Relaxed structures from a DFT study of anatase TiO2 with 3 Sc for Ti and 1 interstitial Sc in 16 formula units; lowest arrangement found, stress-free

They can include metastable forms, forms that only their symmetry keeps from distorting, and reference structures, such as a clean host or a free molecule. Many lattices were held, and may come from another functional. Learned potentials proposed many of the starting structures, and made any amorphous part.

A crystal, started in the anatase structure (32 O, 4 Sc and 13 Ti atoms), loosely relaxed in PBEsol with the lattice free:
49
Lattice="7.7912 -0.0018 0.0006 -0.0018 7.6991 0.0101 0.001 0.0126 9.5529" pbc="T T T"
Ti 3.756 3.844 0.008
O 0.042 1.896 0.426
O 0.051 5.794 0.421
O 3.892 1.987 0.528
O 3.878 5.699 0.518
Sc 5.838 3.833 2.016
O 7.773 7.683 1.999
O 0.044 3.85 2.065
O 3.928 7.68 2.112
O 3.859 3.848 2.174
Ti 0.121 1.783 2.396
Ti 3.787 1.784 2.443
Ti 3.775 5.845 2.445
Ti 0.119 5.865 2.401
O 1.947 1.855 2.746
O 5.861 1.966 2.714
O 5.861 5.704 2.719
O 1.943 5.83 2.755
O 0.013 1.913 4.323
O 0.011 5.821 4.332
O 3.902 1.921 4.367
O 3.901 5.809 4.374
Ti 1.934 2.031 4.799
Ti 5.84 1.99 4.778
Ti 1.927 5.884 4.819
Ti 5.834 5.888 4.772
O 5.877 0.008 5.022
O 5.857 3.841 5.001
O 1.961 0.007 5.06
O 1.945 3.855 5.053
O 1.94 1.88 6.672
O 5.863 1.873 6.66
O 1.944 5.846 6.694
O 5.86 5.839 6.657
Ti 2.07 0.018 7.114
Ti 5.911 7.706 7.125
Sc 1.961 3.862 7.156
Sc 5.839 3.858 7.163
O 3.918 0.012 7.408
O 0.01 0.009 7.471
O 3.919 3.855 7.738
O 7.777 3.859 7.698
O 1.911 0.019 9.03
O 5.93 7.702 9.04
O 1.937 3.849 9.324
Ti 0.028 7.706 9.412
Ti 0.08 3.86 9.509
O 5.876 3.857 9.545
Sc 3.929 7.705 9.508

A crystal, started in the anatase structure (32 O, 4 Sc and 13 Ti atoms), loosely relaxed in PBEsol with the lattice free:
49
Lattice="7.6735 0.0049 0.0049 0.0049 7.8049 0.0135 0.0062 0.017 9.5504" pbc="T T T"
Sc 3.813 3.89 0.02
Ti 7.632 0.012 0.061
O 0.003 1.946 0.418
O 0.036 5.835 0.38
O 3.863 5.9 0.443
O 3.859 1.889 0.49
O 0.026 0.008 2.012
O 0.029 3.892 1.951
O 3.851 7.794 2.098
Ti 3.913 1.799 2.334
Ti 0.029 1.902 2.319
O 3.873 3.891 2.26
Ti 0.125 5.782 2.311
Ti 3.994 5.942 2.291
O 1.954 5.856 2.715
O 5.798 5.883 2.695
O 1.929 1.94 2.803
O 5.78 1.914 2.831
Sc 3.842 3.889 4.303
O 0.099 5.796 4.297
O 3.866 1.897 4.429
O 7.669 1.992 4.402
O 3.823 5.884 4.355
Ti 1.857 5.988 4.746
Ti 1.807 1.848 4.782
Sc 5.876 5.964 4.823
Ti 5.859 1.852 4.909
O 2.019 3.897 5.038
O 1.883 0.013 5.062
O 5.644 3.878 5.164
O 5.819 0.076 5.308
O 1.9 5.794 6.646
O 1.876 2.028 6.668
O 5.808 1.998 6.814
O 5.787 5.887 6.912
Ti 1.861 3.914 7.141
Ti 5.726 3.889 7.228
Sc 1.924 7.806 7.211
Ti 5.799 7.717 7.31
O 3.837 3.914 7.453
O 7.676 3.943 7.487
O 7.63 0.046 7.677
O 3.907 0.058 7.668
O 1.852 3.883 9.065
O 5.822 3.881 9.123
O 1.942 7.815 9.309
O 5.781 7.8 9.296
Ti 0.01 3.938 9.538
Ti 3.778 7.821 9.554

A crystal, started in the anatase structure (32 O, 4 Sc and 13 Ti atoms), relaxed in PBEsol with the lattice free:
49
Lattice="7.6607 0.0032 0.0096 0.0032 7.8088 -0.01 0.0119 -0.0124 9.5693" pbc="T T T"
Sc 0.013 3.857 0.019
Ti 3.834 4.066 0.038
O 3.835 1.91 0.145
Ti 3.853 7.725 0.078
Ti 0.017 7.792 0.115
O 3.799 5.872 0.299
O 0.044 5.892 0.419
O 0.008 1.866 0.504
O 3.832 3.956 1.892
O 3.838 7.749 1.924
O 0.016 7.773 2.028
O 0.013 3.869 2.102
Ti 0.013 5.863 2.328
Ti 0.006 2.02 2.417
Sc 3.851 1.958 2.392
Ti 3.875 5.848 2.402
O 5.741 5.839 2.648
O 1.925 5.829 2.711
O 1.872 1.909 2.876
O 5.819 1.917 2.903
O 0.073 5.877 4.305
O 3.779 5.869 4.282
O 0.022 1.939 4.516
O 3.849 1.938 4.524
Ti 1.887 5.83 4.66
Sc 5.76 5.854 4.739
Ti 1.852 1.897 4.762
Ti 5.716 1.936 4.809
O 5.785 3.827 5.247
O 1.911 3.912 5.16
O 1.905 7.781 5.193
O 5.794 0.055 5.296
O 1.883 5.859 6.744
O 2.007 1.924 6.814
O 5.655 1.937 6.922
O 5.808 5.859 6.868
Ti 1.834 4.029 7.074
Ti 5.847 4.013 7.124
Ti 1.822 7.686 7.133
Ti 5.859 7.695 7.165
O 3.843 3.945 7.406
O 0.025 3.878 7.453
O 3.845 7.774 7.532
O 0.02 0.018 7.572
Sc 3.814 1.968 7.667
O 2.029 3.851 9.025
O 5.667 3.885 9.083
O 1.931 7.775 9.118
O 5.77 7.755 9.176

A crystal, started in the anatase structure (32 O, 4 Sc and 13 Ti atoms), relaxed in r2SCAN+rVV10 with the lattice free:
49
Lattice="7.673 0.0027 0.0089 0.0027 7.8172 -0.0089 0.0111 -0.011 9.5497" pbc="T T T"
Sc 0.013 3.862 0.019
Ti 3.839 4.067 0.035
O 3.84 1.917 0.136
Ti 3.851 7.727 0.075
Ti 0.013 7.804 0.123
O 3.807 5.877 0.295
O 0.041 5.9 0.417
O 0.008 1.869 0.499
O 3.834 3.964 1.892
O 3.839 7.757 1.921
O 0.013 7.786 2.029
O 0.012 3.875 2.105
Ti 0.006 5.847 2.324
Ti 0.004 2.005 2.419
Sc 3.856 1.961 2.385
Ti 3.876 5.855 2.398
O 5.748 5.848 2.637
O 1.927 5.842 2.702
O 1.875 1.915 2.867
O 5.827 1.921 2.894
O 0.073 5.882 4.301
O 3.783 5.874 4.279
O 0.022 1.938 4.506
O 3.852 1.939 4.532
Ti 1.888 5.846 4.648
Sc 5.768 5.864 4.729
Ti 1.871 1.909 4.754
Ti 5.743 1.939 4.802
O 1.911 3.916 5.145
O 5.795 3.832 5.232
O 1.907 7.792 5.181
O 5.803 0.057 5.283
O 1.879 5.865 6.735
O 2.001 1.929 6.806
O 5.675 1.94 6.911
O 5.822 5.866 6.861
Ti 1.834 4.034 7.061
Ti 5.86 4.02 7.111
Ti 1.823 7.69 7.12
Ti 5.874 7.7 7.156
O 0.024 3.879 7.432
O 3.848 3.949 7.384
O 3.848 7.78 7.51
O 0.021 0.019 7.554
Sc 3.823 1.969 7.633
O 2.03 3.867 9.011
O 5.675 3.896 9.068
O 1.934 7.783 9.107
O 5.775 7.766 9.162

A crystal, started in the anatase structure (32 O, 4 Sc and 13 Ti atoms), relaxed in LDA with the lattice free:
49
Lattice="7.6027 0.0025 0.0076 0.0025 7.7372 -0.0061 0.0095 -0.0077 9.4748" pbc="T T T"
Sc 0.011 3.821 0.022
Ti 3.803 4.014 0.043
O 3.803 1.904 0.141
Ti 3.811 7.649 0.079
Ti 0.01 7.719 0.119
O 3.77 5.815 0.3
O 0.039 5.837 0.413
O 0.007 1.849 0.487
O 3.797 3.92 1.886
O 3.803 7.682 1.914
O 0.012 7.712 2.019
O 0.011 3.836 2.086
Ti 0.005 5.756 2.312
Ti 0.004 1.945 2.395
Sc 3.82 1.94 2.368
Ti 3.834 5.796 2.381
O 5.695 5.787 2.621
O 1.91 5.785 2.683
O 1.858 1.895 2.837
O 5.77 1.901 2.865
O 0.069 5.823 4.269
O 3.748 5.819 4.253
O 0.018 1.919 4.463
O 3.81 1.926 4.486
Ti 1.874 5.799 4.622
Ti 1.886 1.908 4.711
Sc 5.715 5.81 4.693
Ti 5.72 1.925 4.758
O 1.896 3.875 5.103
O 1.891 7.719 5.141
O 5.747 0.061 5.237
O 5.739 3.799 5.187
O 1.863 5.81 6.678
O 1.985 1.915 6.753
O 5.76 5.812 6.804
O 5.617 1.925 6.851
Ti 1.816 3.99 7.009
Ti 5.798 3.98 7.056
Ti 1.808 7.624 7.065
Ti 5.812 7.632 7.103
O 3.809 3.916 7.335
O 0.02 3.843 7.379
O 0.018 0.026 7.501
O 3.809 7.704 7.456
Sc 3.788 1.954 7.583
O 2.006 3.823 8.941
O 5.622 3.851 8.997
O 1.916 7.708 9.037
O 5.717 7.692 9.091
